Relaxed structures from a DFT study of a C vacancy near the interface of SiO2 on the polar faces of 4H-SiC

They can include metastable forms and reference structures, such as a clean host or a free molecule. Learned potentials proposed many of the starting structures, and made any amorphous part.

A periodic cell (C90H8O63Si120, charge -2), relaxed in r2SCAN:
281
Lattice="11.0972 0 0 -0.4268 11.089 0 -0.8096 0.6209 25.9901" pbc="T T T"
C 4.065 4.674 0.493
C 4.941 1.689 0.589
C 3.174 7.665 0.629
C 10.848 0.139 0.747
C 7.961 1.073 0.727
C 1.886 2.414 0.744
C 0.98 5.334 0.733
C 6.162 6.898 0.696
C 8.282 9.054 0.689
C 5.31 9.85 0.748
C 2.316 10.598 0.724
C 10.018 3.083 0.779
C 7.039 3.93 0.774
C 9.192 6.099 0.82
C 0.192 8.322 0.799
Si 3.628 2.932 1.222
Si 2.761 5.894 1.183
Si 6.597 2.211 1.336
Si 5.741 5.167 1.303
Si 4.881 8.133 1.347
Si 7.033 10.347 1.267
Si 4.043 11.096 1.305
Si 1.46 0.69 1.369
Si 0.612 3.609 1.387
Si 8.743 4.349 1.399
Si -0.213 6.621 1.446
Si 7.859 7.35 1.357
Si 1.905 8.864 1.355
Si 9.987 9.526 1.379
Si 9.632 1.391 1.493
C 3.618 2.938 3.14
C 2.759 5.888 3.131
C 4.049 11.135 3.127
C 1.46 0.692 3.235
C 6.596 2.185 3.216
C 5.725 5.15 3.199
C 7.884 7.34 3.231
C 4.886 8.126 3.216
C 1.917 8.861 3.232
C 7.036 10.333 3.17
C 9.602 1.411 3.322
C 0.624 3.638 3.258
C 8.745 4.381 3.266
C -0.202 6.606 3.296
C 9.996 9.545 3.252
Si 6.16 0.45 3.848
Si 3.184 1.202 3.845
Si 5.304 3.411 3.836
Si 2.349 4.16 3.823
Si 4.454 6.407 3.84
Si 6.598 8.594 3.848
Si 0.214 1.917 3.919
Si 8.293 2.651 3.889
Si 10.456 4.874 3.898
Si 7.441 5.617 3.858
Si 1.523 7.136 3.869
Si 9.589 7.827 3.895
Si 3.641 9.459 3.879
Si 0.616 10.054 3.891
Si 8.717 10.771 3.899
C 6.119 0.35 5.708
C 3.161 1.116 5.71
C 5.298 3.386 5.733
C 2.354 4.142 5.734
C 7.443 5.594 5.748
C 4.46 6.426 5.743
C 6.666 8.55 5.735
C 0.186 1.918 5.793
C 8.27 2.624 5.767
C 10.45 4.873 5.776
C 1.541 7.152 5.765
C 9.601 7.808 5.777
C 0.546 10.058 5.774
C 8.706 10.766 5.779
Si 3.884 10.392 6.186
Si 6.528 2.07 6.347
Si 1.486 0.673 6.377
Si 9.567 1.399 6.377
Si 3.607 2.822 6.356
Si 0.646 3.641 6.374
Si 8.722 4.354 6.368
Si 5.718 5.133 6.356
Si 2.781 5.885 6.382
Si -0.181 6.615 6.376
Si 7.885 7.319 6.366
Si 4.937 8.207 6.444
Si 9.985 9.542 6.399
Si 6.986 10.284 6.371
Si 1.926 8.95 6.463
C 6.561 2.09 8.244
C 5.723 5.088 8.246
C 1.471 0.652 8.291
C 9.567 1.379 8.259
C 3.605 2.851 8.271
C 0.641 3.619 8.262
C 8.722 4.338 8.253
C 2.76 5.83 8.289
C -0.217 6.569 8.259
C 7.862 7.311 8.252
C 4.909 8.019 8.346
C 9.994 9.522 8.295
C 6.998 10.259 8.286
C 4.008 10.931 8.277
C 1.863 8.772 8.362
Si 10.034 3.091 8.845
Si 6.976 3.82 8.821
Si 9.159 6.095 8.829
Si 7.857 0.891 8.9
Si 4.855 1.565 8.875
Si 1.905 2.376 8.911
Si 4.028 4.577 8.902
Si 1.053 5.336 8.909
Si 6.166 6.799 8.911
Si 3.185 7.556 8.931
Si 0.177 8.284 8.928
Si 8.28 9.033 8.903
Si 5.286 9.762 8.93
Si 2.332 10.498 8.925
Si -0.669 11.252 8.902
C 10.044 3.077 10.717
C 6.976 3.82 10.686
C 9.156 6.096 10.688
C 7.869 0.9 10.828
C 1.898 2.389 10.834
C 4.031 4.586 10.826
C 1.045 5.327 10.832
C 6.17 6.796 10.817
C 3.185 7.548 10.849
C 0.168 8.273 10.827
C 8.283 9.025 10.814
C 2.308 10.506 10.833
C -0.678 11.255 10.81
C 4.867 1.619 10.855
C 5.306 9.761 10.855
Si 8.72 4.331 11.104
Si 1.462 0.655 11.418
Si 9.576 1.405 11.447
Si 6.587 2.135 11.435
Si 5.765 5.063 11.394
Si -0.269 6.541 11.412
Si 7.877 7.277 11.403
Si 1.882 8.781 11.431
Si 9.998 9.525 11.411
Si 7.008 10.259 11.449
Si 3.597 2.872 11.484
Si 0.598 3.602 11.454
Si 2.76 5.823 11.458
Si 4.899 8.037 11.472
Si 4.011 10.975 11.477
C 8.727 4.319 12.834
C 1.464 0.66 13.286
C 5.805 5.055 13.286
C -0.295 6.511 13.325
C 7.895 7.252 13.312
C 1.867 8.775 13.319
C 10.004 9.543 13.291
C 9.574 1.436 13.442
C 6.607 2.153 13.388
C 0.557 3.607 13.424
C 2.776 5.836 13.376
C 4.912 8.033 13.432
C 7.014 10.262 13.35
C 4.01 10.961 13.418
C 3.574 2.898 13.469
Si 7.626 5.417 13.81
Si 8.342 2.856 13.884
Si 10.184 4.77 13.863
Si 4.546 6.276 13.933
Si 1.413 7.049 13.912
Si 9.589 7.797 13.87
Si 0.608 10.027 13.903
Si 8.719 10.765 13.944
Si 6.158 0.408 13.97
Si 3.155 1.128 13.969
Si 0.214 1.857 14.001
Si 5.337 3.386 13.966
Si 2.242 4.172 14.047
Si 6.654 8.509 13.982
Si 3.549 9.198 14.041
C 8.706 4.381 15.16
H 1.259 7.116 15.362
O 9.534 7.938 15.509
O 6.051 0.422 15.596
O 2.952 1.019 15.61
O 5.497 3.593 15.61
O 4.778 6.138 15.572
O 6.982 8.556 15.625
O 0.664 10.198 15.558
O 8.726 10.518 15.586
O 0.417 1.647 15.675
O 1.999 4.457 15.677
O 3.322 8.934 15.672
Si 8.481 9.005 16.145
Si 1.526 0.535 16.229
H 8.686 4.421 16.246
Si 5.18 4.886 16.527
Si 6.21 0.752 17.148
H 10.39 1.732 17.073
Si 2.401 5.115 17.106
O 2.448 6.733 17.124
Si 3.078 8.233 17.121
O 7.437 1.789 17.322
O 3.881 4.55 17.436
O 4.876 1.469 17.749
O 6.274 5.258 17.658
O 8.749 8.971 17.718
O 4.541 8.171 17.8
O 1.229 11.498 17.836
O 10.012 1.541 17.946
O 6.062 10.417 17.893
O 2.092 9.09 18.087
O 1.497 4.572 18.337
Si 8.603 2.161 18.378
O 8.723 3.783 18.517
Si 5.569 9.067 18.648
O 8.946 6.492 18.705
Si 8.388 7.998 18.949
Si 1.479 10.319 18.946
O 6.775 8.071 19.06
Si 4.552 2.215 19.155
O 2.991 2.602 19.309
Si 5.881 5.033 19.253
O 5.486 3.48 19.439
Si 8.701 5.083 19.484
O 0.06 10.014 19.648
Si 1.881 3.71 19.669
H 4.834 5.935 19.723
O 8.159 1.467 19.772
O 4.838 9.538 19.997
O 7.226 5.233 20.136
O 0.527 3.003 20.212
O 2.5 10.667 20.179
O 4.972 1.15 20.286
O 9.044 8.595 20.286
O 9.803 4.88 20.641
Si 4.054 10.759 20.685
Si 10.09 9.703 20.822
O 2.427 4.675 20.881
Si 8.665 1.182 21.276
Si -0.516 3.619 21.306
O 9.253 11.004 21.294
O 9.517 2.493 21.724
O 1.039 6.725 21.745
O -0.23 9.05 22.079
O 7.343 0.946 22.191
Si 1.649 5.282 22.182
O 4.523 10.675 22.23
O 0.411 4.244 22.498
Si 0.197 7.662 22.771
Si 5.62 11.552 23.069
O 9.965 6.823 23.204
O 2.528 5.566 23.503
O 5.216 1.624 23.784
O 1.152 7.942 24.045
O 8.846 4.49 24.09
O 4.084 3.748 24.161
O 2.627 1.609 24.325
O 9.763 2.066 24.307
O 5.08 6.03 24.295
O 3.935 8.216 24.266
O 6.67 8.288 24.263
O 2.373 10.143 24.306
O 8.706 10.411 24.311
O 6.168 10.696 24.303
O -0.006 11.281 24.3
Si 9.593 5.908 24.485
Si 3.68 5.218 24.607
Si 4.071 2.258 24.717
Si 5.321 7.549 24.828
Si 2.444 8.598 24.779
Si 7.319 9.704 24.838
Si 1.494 11.354 24.884
Si 9.632 11.658 24.883
Si 8.801 3.155 25.05
O 7.444 2.18 25.311
O -0.087 5.709 25.285
O 8.542 6.789 25.354
H 0.988 3.049 25.639
H 4.483 10.452 25.647
H 6.265 4.551 25.669
H -0.64 8.892 25.694

A periodic cell (C90H8O63Si120, charge +2), relaxed in HSE06:
281
Lattice="11.0972 0 0 -0.4268 11.089 0 -0.8096 0.6209 25.9901" pbc="T T T"
C 4.057 4.632 0.51
C 3.166 7.623 0.633
C 7.963 1.047 0.736
C 4.933 1.632 0.662
C 0.966 5.299 0.724
C 6.154 6.862 0.713
C 8.273 9.03 0.708
C 10.85 0.113 0.775
C 1.885 2.381 0.767
C 10.011 3.05 0.8
C 7.03 3.889 0.786
C 9.184 6.068 0.809
C 0.183 8.29 0.822
C 5.306 9.817 0.792
C 2.317 10.561 0.771
Si 3.625 2.898 1.23
Si 2.748 5.845 1.162
Si 5.732 5.126 1.289
Si 7.855 7.322 1.345
Si 4.874 8.083 1.309
Si 1.898 8.819 1.328
Si 7.04 10.329 1.264
Si 4.032 11.043 1.347
Si 1.453 0.664 1.378
Si 6.597 2.175 1.351
Si 0.602 3.578 1.385
Si 8.737 4.319 1.389
Si -0.228 6.58 1.437
Si 9.978 9.503 1.375
Si 9.633 1.366 1.5
C 2.748 5.838 3.127
C 6.592 2.15 3.243
C 3.619 2.894 3.167
C 5.725 5.11 3.198
C 7.875 7.32 3.236
C 4.881 8.067 3.233
C 7.036 10.313 3.194
C 1.467 0.668 3.266
C 9.601 1.388 3.338
C 0.618 3.608 3.267
C 8.733 4.358 3.266
C -0.221 6.571 3.295
C 1.903 8.802 3.257
C 10.001 9.521 3.264
C 4.036 11.035 3.266
Si 3.61 9.302 3.733
Si 3.174 1.186 3.849
Si 5.308 3.386 3.839
Si 2.337 4.119 3.818
Si 7.437 5.593 3.85
Si 4.442 6.325 3.812
Si 1.494 7.055 3.844
Si 6.605 8.577 3.824
Si 6.185 0.432 3.854
Si 0.206 1.898 3.921
Si 8.299 2.634 3.888
Si 10.443 4.841 3.89
Si 9.581 7.803 3.883
Si 0.609 10.035 3.873
Si 8.729 10.754 3.897
C 6.168 0.403 5.749
C 5.308 3.383 5.742
C 2.342 4.12 5.732
C 7.439 5.597 5.743
C 4.436 6.353 5.719
C 1.507 7.073 5.741
C 6.575 8.581 5.726
C 3.178 1.157 5.754
C 0.201 1.896 5.795
C 8.294 2.629 5.768
C 10.444 4.849 5.768
C 9.581 7.81 5.767
C 0.639 10.035 5.768
C 8.727 10.754 5.778
Si 1.471 0.678 6.42
Si 9.579 1.398 6.392
Si 6.59 2.154 6.387
Si 3.616 2.906 6.399
Si 0.636 3.627 6.387
Si 8.728 4.36 6.376
Si 5.739 5.107 6.368
Si 2.758 5.829 6.399
Si -0.233 6.572 6.378
Si 7.867 7.317 6.369
Si 4.952 7.997 6.405
Si 1.801 8.763 6.435
Si 9.998 9.527 6.409
Si 7.027 10.281 6.412
Si 4.066 11.145 6.441
C 8.73 4.359 8.245
C 5.722 5.115 8.239
C -0.211 6.584 8.242
C 7.859 7.337 8.232
C 1.478 0.673 8.293
C 9.576 1.393 8.255
C 6.579 2.127 8.257
C 3.612 2.885 8.284
C 0.644 3.63 8.257
C 2.757 5.841 8.28
C 4.872 8.079 8.255
C 1.924 8.803 8.273
C 10.013 9.538 8.28
C 7.016 10.283 8.287
C 4.031 11.008 8.282
Si 6.994 3.861 8.842
Si 9.161 6.113 8.831
Si 7.878 0.924 8.929
Si 1.906 2.407 8.938
Si 10.039 3.107 8.857
Si 4.033 4.608 8.931
Si 1.049 5.343 8.923
Si 6.173 6.824 8.896
Si 3.186 7.554 8.932
Si 0.182 8.297 8.912
Si 8.297 9.048 8.915
Si 5.321 9.789 8.938
Si 2.321 10.534 8.931
Si -0.669 11.272 8.92
Si 4.887 1.671 8.956
C 10.052 3.095 10.708
C 6.981 3.85 10.682
C 9.161 6.124 10.668
C 7.878 0.926 10.825
C 1.907 2.413 10.829
C 4.036 4.61 10.822
C 1.051 5.344 10.818
C 6.162 6.836 10.777
C 3.193 7.569 10.817
C 0.197 8.298 10.785
C 8.296 9.048 10.794
C 5.308 9.786 10.822
C 2.328 10.526 10.8
C -0.669 11.278 10.797
C 4.878 1.649 10.865
Si 8.732 4.356 11.098
Si 1.469 0.679 11.416
Si 5.77 5.094 11.395
Si -0.259 6.56 11.405
Si 7.883 7.301 11.394
Si 1.897 8.801 11.428
Si 10.013 9.547 11.402
Si 7.022 10.284 11.449
Si 9.586 1.43 11.466
Si 6.607 2.167 11.461
Si 3.597 2.903 11.512
Si 0.6 3.623 11.468
Si 2.762 5.843 11.464
Si 4.9 8.063 11.476
Si 4.021 10.999 11.492
C 8.738 4.339 12.816
C 1.476 0.679 13.261
C 5.817 5.084 13.263
C -0.286 6.533 13.293
C 7.899 7.269 13.277
C 1.877 8.797 13.29
C 10.017 9.558 13.26
C 7.018 10.282 13.326
C 9.582 1.454 13.428
C 6.619 2.179 13.379
C 0.562 3.627 13.406
C 2.783 5.861 13.356
C 4.919 8.057 13.401
C 4.019 10.98 13.4
C 3.581 2.923 13.459
Si 10.192 4.793 13.848
Si 7.637 5.437 13.794
Si 9.594 7.815 13.847
Si 8.355 2.883 13.879
Si 4.556 6.299 13.927
Si 1.419 7.073 13.899
Si 0.617 10.048 13.887
Si 8.729 10.775 13.934
Si 6.168 0.432 13.974
Si 3.16 1.148 13.967
Si 0.225 1.874 13.998
Si 5.348 3.418 13.965
Si 2.243 4.199 14.049
Si 6.665 8.527 13.964
Si 3.554 9.214 14.042
C 8.718 4.41 15.132
H 1.255 7.147 15.344
O 4.8 6.163 15.545
O 9.537 7.943 15.471
O 0.668 10.218 15.524
O 6.057 0.448 15.581
O 2.95 1.026 15.589
O 0.431 1.659 15.648
O 5.515 3.635 15.586
O 6.994 8.56 15.585
O 3.321 8.932 15.647
O 8.736 10.509 15.556
O 1.98 4.49 15.653
Si 8.488 9.001 16.132
Si 1.527 0.544 16.225
H 8.7 4.45 16.217
Si 5.182 4.916 16.524
H 10.403 1.785 17.111
Si 2.391 5.136 17.097
O 2.436 6.75 17.077
Si 3.07 8.244 17.118
Si 6.218 0.747 17.152
O 7.45 1.771 17.319
O 3.869 4.567 17.391
O 4.886 1.457 17.75
O 6.264 5.279 17.655
O 8.753 8.943 17.694
O 4.527 8.189 17.794
O 1.22 11.494 17.82
O 6.066 10.399 17.854
O 10.012 1.542 17.958
O 2.07 9.099 18.055
O 1.5 4.587 18.326
Si 8.601 2.159 18.386
O 8.709 3.78 18.502
Si 5.574 9.068 18.639
O 8.945 6.478 18.706
Si 8.386 7.982 18.938
Si 1.473 10.318 18.937
O 6.775 8.068 19.039
Si 4.548 2.217 19.145
O 2.986 2.604 19.271
Si 5.873 5.038 19.253
O 5.475 3.486 19.411
Si 8.69 5.072 19.48
Si 1.881 3.706 19.647
H 4.822 5.936 19.723
O 0.063 10.021 19.654
O 8.162 1.466 19.782
O 4.865 9.561 19.989
O 7.217 5.227 20.132
O 0.528 3.003 20.191
O 2.508 10.654 20.157
O 4.952 1.167 20.296
O 9.045 8.591 20.266
O 9.781 4.848 20.643
Si 4.054 10.765 20.664
Si 10.085 9.692 20.809
O 2.433 4.653 20.873
Si 8.672 1.165 21.275
Si -0.518 3.595 21.286
O 9.242 10.976 21.313
O 9.54 2.458 21.742
O 1.064 6.702 21.766
O -0.24 9.022 22.072
O 7.354 0.933 22.216
Si 1.65 5.242 22.165
O 4.514 10.675 22.221
O 0.407 4.221 22.488
Si 0.196 7.64 22.749
Si 5.624 11.52 23.053
O 9.977 6.796 23.22
O 2.531 5.489 23.51
O 5.227 1.553 23.854
O 8.82 4.471 24.134
O 1.139 7.925 24.051
O 9.761 2.038 24.342
O 4.137 3.699 24.256
O 5.077 5.992 24.333
O 3.936 8.187 24.289
O 6.683 8.239 24.309
O 6.161 10.646 24.301
O 2.622 1.594 24.392
O 2.391 10.123 24.359
O 8.714 10.375 24.362
O -0.001 11.246 24.357
Si 9.596 5.881 24.478
Si 3.677 5.172 24.599
Si 4.085 2.199 24.75
Si 5.319 7.515 24.823
Si 2.436 8.563 24.757
Si 7.314 9.674 24.834
Si 1.499 11.327 24.906
Si 9.629 11.632 24.893
Si 8.794 3.126 25.058
O -0.098 5.656 25.311
O 7.446 2.145 25.358
O 8.575 6.778 25.376
H 0.992 3.011 25.663
H 6.248 4.496 25.682
H -0.633 8.867 25.717
H 4.469 10.452 25.688

A periodic cell (C90H8O63Si120, charge +1, net moment 1 μB), relaxed in HSE06:
281
Lattice="11.0972 0 0 -0.4268 11.089 0 -0.8096 0.6209 25.9901" pbc="T T T"
C 4.072 4.617 0.508
C 3.183 7.607 0.628
C 7.978 1.032 0.737
C 4.944 1.613 0.67
C 0.984 5.285 0.728
C 6.182 6.836 0.686
C 8.289 9.015 0.704
C 10.864 0.1 0.777
C 1.898 2.367 0.771
C 10.027 3.036 0.801
C 7.048 3.867 0.785
C 9.204 6.052 0.813
C 0.205 8.277 0.829
C 5.321 9.802 0.784
C 2.331 10.545 0.778
Si 3.638 2.882 1.239
Si 2.764 5.834 1.167
Si 5.752 5.108 1.283
Si 7.873 7.303 1.341
Si 4.903 8.058 1.293
Si 7.051 10.314 1.267
Si 1.469 0.649 1.387
Si 6.609 2.155 1.361
Si 0.618 3.565 1.391
Si 8.752 4.303 1.395
Si -0.207 6.569 1.446
Si 1.922 8.805 1.353
Si 9.996 9.488 1.381
Si 4.045 11.018 1.372
Si 9.646 1.351 1.505
C 2.761 5.828 3.125
C 3.628 2.878 3.17
C 5.744 5.086 3.188
C 7.899 7.302 3.228
C 4.929 8.021 3.17
C 7.046 10.3 3.191
C 1.476 0.658 3.269
C 9.61 1.377 3.34
C 6.601 2.128 3.251
C 0.628 3.599 3.271
C 8.747 4.343 3.27
C -0.2 6.563 3.303
C 1.936 8.793 3.266
C 10.017 9.512 3.266
C 4.044 11.002 3.277
Si 5.317 3.369 3.841
Si 2.348 4.113 3.822
Si 7.449 5.581 3.847
Si 4.464 6.308 3.794
Si 6.622 8.555 3.806
Si 3.681 9.231 3.812
Si 6.177 0.406 3.871
Si 3.187 1.162 3.861
Si 0.214 1.889 3.925
Si 8.304 2.62 3.894
Si 10.456 4.836 3.896
Si 1.518 7.063 3.86
Si 9.598 7.795 3.885
Si 0.633 10.022 3.883
Si 8.736 10.742 3.9
C 5.305 3.378 5.742
C 2.338 4.135 5.735
C 7.441 5.595 5.739
C 4.446 6.34 5.7
C 6.587 8.572 5.708
C 6.118 0.374 5.766
C 3.158 1.18 5.762
C 0.188 1.908 5.799
C 8.28 2.623 5.773
C 10.449 4.864 5.773
C 1.534 7.124 5.758
C 9.585 7.814 5.768
C 0.618 10.053 5.776
C 8.713 10.756 5.781
Si 4.904 8.042 6.305
Si 1.459 0.69 6.418
Si 9.568 1.398 6.391
Si 6.564 2.13 6.386
Si 3.608 2.908 6.396
Si 0.635 3.638 6.387
Si 8.726 4.361 6.372
Si 5.735 5.107 6.356
Si 2.763 5.851 6.389
Si -0.211 6.598 6.378
Si 7.865 7.321 6.358
Si 9.996 9.534 6.407
Si 7.005 10.275 6.403
Si 1.868 8.861 6.461
Si 3.971 11.074 6.469
C 8.723 4.366 8.244
C 5.714 5.124 8.232
C -0.218 6.596 8.246
C 7.85 7.346 8.225
C 4.849 8.101 8.205
C 1.467 0.684 8.3
C 9.566 1.4 8.258
C 6.568 2.134 8.261
C 3.603 2.897 8.288
C 0.637 3.64 8.259
C 2.752 5.855 8.278
C 1.895 8.817 8.313
C 10.001 9.546 8.284
C 7.002 10.288 8.285
C 4.017 11.04 8.325
Si 6.984 3.87 8.834
Si 9.152 6.123 8.822
Si 7.865 0.929 8.922
Si 1.898 2.417 8.936
Si 10.031 3.115 8.853
Si 4.023 4.621 8.922
Si 1.043 5.356 8.917
Si 6.149 6.847 8.864
Si 3.175 7.575 8.92
Si 0.174 8.309 8.918
Si 8.285 9.057 8.906
Si 5.299 9.8 8.925
Si 2.311 10.546 8.949
Si -0.678 11.28 8.918
Si 4.875 1.68 8.962
C 10.042 3.104 10.708
C 6.971 3.861 10.679
C 9.15 6.133 10.665
C 7.866 0.935 10.824
C 1.897 2.423 10.833
C 4.026 4.622 10.819
C 1.041 5.355 10.818
C 6.146 6.85 10.76
C 3.183 7.582 10.815
C 0.18 8.307 10.796
C 8.284 9.058 10.792
C 5.295 9.794 10.82
C 2.313 10.54 10.819
C -0.681 11.287 10.802
C 4.869 1.667 10.876
Si 8.721 4.366 11.091
Si 1.457 0.691 11.42
Si 5.759 5.108 11.382
Si -0.271 6.571 11.401
Si 7.868 7.312 11.38
Si 1.884 8.811 11.427
Si 10 9.556 11.401
Si 7.008 10.292 11.442
Si 9.575 1.439 11.462
Si 6.596 2.179 11.457
Si 3.588 2.916 11.511
Si 0.591 3.634 11.464
Si 2.753 5.856 11.457
Si 4.888 8.074 11.466
Si 4.011 11.012 11.49
C 8.728 4.349 12.812
C 1.463 0.691 13.269
C 5.806 5.095 13.257
C -0.298 6.541 13.294
C 7.886 7.279 13.27
C 1.866 8.806 13.294
C 10.004 9.569 13.263
C 7.007 10.291 13.324
C 9.57 1.464 13.431
C 6.61 2.19 13.38
C 0.551 3.638 13.409
C 2.772 5.871 13.354
C 4.908 8.066 13.398
C 4.009 10.991 13.404
C 3.57 2.935 13.463
Si 10.18 4.803 13.845
Si 7.626 5.448 13.786
Si 9.581 7.824 13.841
Si 8.344 2.894 13.876
Si 4.545 6.309 13.919
Si 1.408 7.081 13.897
Si 0.605 10.057 13.887
Si 8.716 10.785 13.932
Si 6.159 0.442 13.969
Si 3.149 1.159 13.967
Si 0.213 1.885 13.999
Si 5.338 3.429 13.959
Si 2.233 4.21 14.045
Si 6.653 8.537 13.957
Si 3.544 9.225 14.037
C 8.705 4.421 15.129
H 1.246 7.15 15.343
O 4.788 6.173 15.542
O 9.523 7.949 15.468
O 0.658 10.225 15.528
O 6.057 0.454 15.581
O 2.94 1.037 15.592
O 5.508 3.646 15.583
O 6.981 8.567 15.582
O 3.316 8.944 15.648
O 8.722 10.517 15.557
O 0.418 1.668 15.654
O 1.974 4.499 15.654
Si 8.474 9.007 16.125
Si 1.517 0.553 16.224
H 8.686 4.462 16.214
Si 5.176 4.927 16.517
Si 6.214 0.752 17.149
H 10.393 1.783 17.097
Si 2.386 5.146 17.093
O 2.43 6.76 17.081
Si 3.067 8.253 17.113
O 7.444 1.778 17.325
O 3.866 4.58 17.391
O 4.88 1.46 17.745
O 6.258 5.288 17.651
O 8.741 8.946 17.689
O 4.524 8.193 17.79
O 1.213 11.5 17.82
O 6.063 10.406 17.855
O 10.01 1.549 17.951
O 2.073 9.107 18.059
O 1.497 4.597 18.325
Si 8.6 2.161 18.387
O 8.705 3.783 18.507
Si 5.568 9.073 18.637
O 8.938 6.482 18.708
Si 8.379 7.987 18.935
Si 1.47 10.326 18.937
O 6.769 8.074 19.042
Si 4.543 2.221 19.139
Si 5.866 5.044 19.247
O 2.981 2.607 19.262
O 5.469 3.491 19.404
Si 8.684 5.075 19.484
Si 1.878 3.711 19.643
H 4.816 5.941 19.719
O 0.063 10.02 19.655
O 8.169 1.462 19.782
O 4.854 9.566 19.984
O 7.209 5.231 20.13
O 0.523 3.01 20.183
O 2.503 10.665 20.159
O 4.949 1.173 20.29
O 9.041 8.595 20.261
O 9.775 4.851 20.647
Si 4.051 10.773 20.666
Si 10.087 9.688 20.813
O 2.437 4.65 20.87
Si 8.676 1.164 21.278
Si -0.518 3.599 21.286
O 9.247 10.976 21.315
O 9.542 2.459 21.738
O 1.069 6.694 21.761
O -0.239 9.008 22.068
O 7.355 0.933 22.211
Si 1.659 5.237 22.167
O 4.518 10.681 22.218
O 0.412 4.218 22.482
Si 0.204 7.63 22.754
Si 5.632 11.515 23.06
O 9.988 6.782 23.221
O 2.541 5.477 23.507
O 5.238 1.545 23.863
O 1.155 7.917 24.043
O 8.843 4.453 24.132
O 9.776 2.021 24.339
O 4.133 3.68 24.252
O 5.087 5.972 24.308
O 3.949 8.168 24.281
O 6.698 8.228 24.287
O 6.176 10.631 24.291
O 2.634 1.573 24.394
O 2.404 10.108 24.357
O 8.726 10.365 24.356
O 0.014 11.229 24.36
Si 9.611 5.866 24.485
Si 3.689 5.157 24.602
Si 4.092 2.184 24.767
Si 5.338 7.493 24.809
Si 2.452 8.548 24.762
Si 7.328 9.659 24.833
Si 1.513 11.308 24.919
Si 9.645 11.617 24.901
Si 8.812 3.11 25.064
O -0.082 5.65 25.31
O 7.463 2.13 25.357
O 8.583 6.757 25.376
H 1.005 2.997 25.667
H 6.27 4.467 25.681
H -0.609 8.855 25.724
H 4.478 10.457 25.681
